Relaxed structures: P4/mmm TiAl(001) on Fm-3m TiC(100)

5 cells of TiAl(001) on 4 of TiC(100), with [2-10] along [011]; the film is strained by −2.5% and −2.5% in the plane and +2.8% along its normal. The learned potential PET-MAD placed the film on the substrate, for up to three pairs of terminations. DFT then relaxed up to 6 Å on each side of the interface, with the rest of the substrate held and the rest of the film rigid, and the same atoms of each slab alone.

The interface (15 Al, 24 C and 39 Ti atoms), relaxed in r2SCAN+rVV10:
78
Lattice="6.1178 0 0 0 6.1178 0 0 0 38.4" pbc="T T F"
C 3.058 0 7.562
C 6.117 0 7.562
C 3.058 3.059 7.562
C 6.117 3.059 7.562
Ti 1.528 1.53 7.663
Ti 4.587 1.53 7.663
Ti 1.528 4.589 7.663
Ti 4.587 4.589 7.663
C 1.528 1.529 9.736
C 4.587 1.529 9.736
C 1.528 4.588 9.736
C 4.587 4.588 9.736
Ti 3.058 0.002 9.752
Ti 6.117 0.002 9.752
Ti 3.058 3.061 9.752
Ti 6.117 3.061 9.752
Ti 1.528 1.532 11.896
Ti 4.587 1.532 11.896
C 0 3.058 11.889
C 3.059 3.058 11.889
Ti 1.528 4.591 11.896
Ti 4.587 4.591 11.896
C 0 6.117 11.889
C 3.059 6.117 11.889
Ti 0.008 0.009 14.034
Ti 3.049 0.009 14.034
Ti 0.008 3.051 14.034
Ti 3.05 3.051 14.034
C 1.529 1.53 14.058
C 4.588 1.53 14.069
C 1.529 4.589 14.069
C 4.588 4.589 14.071
Ti 4.588 4.589 16.098
Ti 1.529 1.53 16.192
Ti 4.588 1.53 16.18
C 3.061 3.078 16.238
C 6.098 3.062 16.238
Ti 1.529 4.589 16.179
C 3.077 6.115 16.238
C 6.114 6.1 16.238
Ti 3.079 0.069 18.287
Ti 6.096 2.991 18.287
Ti 2.989 3.08 18.287
Ti 0.068 6.097 18.287
C 1.529 1.53 18.4
C 4.588 1.53 18.626
C 1.529 4.589 18.626
C 4.588 4.588 19.146
Ti 1.528 1.529 20.514
Ti 5.016 0.317 20.6
Ti 4.159 2.74 20.599
Ti 0.317 4.159 20.599
Ti 2.739 5.017 20.599
Al 3.343 0.908 22.667
Al 5.831 2.149 22.667
Al 2.149 3.344 22.667
Al 4.587 4.588 22.715
Al 0.908 5.832 22.667
Ti 1.528 1.529 24.746
Ti 5.197 0.307 24.769
Ti 3.978 2.75 24.77
Ti 0.307 3.978 24.77
Ti 2.749 5.197 24.769
Al 3.364 0.917 26.823
Al 5.811 2.14 26.823
Al 2.14 3.364 26.823
Al 4.587 4.588 26.823
Al 0.916 5.811 26.823
Ti 5.199 0.304 28.913
Ti 1.529 1.528 28.913
Ti 3.976 2.751 28.913
Ti 0.305 3.975 28.913
Ti 2.752 5.198 28.913
Al 3.362 0.916 30.903
Al 5.809 2.14 30.903
Al 2.138 3.364 30.903
Al 4.585 4.587 30.903
Al 0.914 5.811 30.903

The strained slab of P4/mmm TiAl(001) alone (15 Al and 15 Ti atoms), relaxed in r2SCAN+rVV10:
30
Lattice="6.1178 0 0 0 6.1178 0 0 0 24" pbc="T T F"
Ti 5.197 0.302 6.854
Ti 1.526 1.526 6.854
Ti 3.974 2.749 6.854
Ti 0.303 3.973 6.854
Ti 2.75 5.196 6.854
Al 3.362 0.914 8.857
Al 5.809 2.137 8.857
Al 2.138 3.361 8.857
Al 4.585 4.584 8.857
Al 0.915 5.808 8.857
Ti 5.197 0.302 10.962
Ti 1.526 1.526 10.963
Ti 3.974 2.749 10.962
Ti 0.303 3.973 10.962
Ti 2.75 5.196 10.962
Al 3.362 0.914 13.018
Al 5.809 2.137 13.018
Al 2.138 3.361 13.018
Al 4.585 4.585 13.018
Al 0.915 5.808 13.018
Ti 5.198 0.301 15.108
Ti 1.527 1.525 15.108
Ti 3.974 2.748 15.108
Ti 0.304 3.972 15.108
Ti 2.751 5.195 15.108
Al 3.36 0.913 17.098
Al 5.807 2.137 17.098
Al 2.136 3.361 17.098
Al 4.583 4.584 17.098
Al 0.913 5.808 17.098
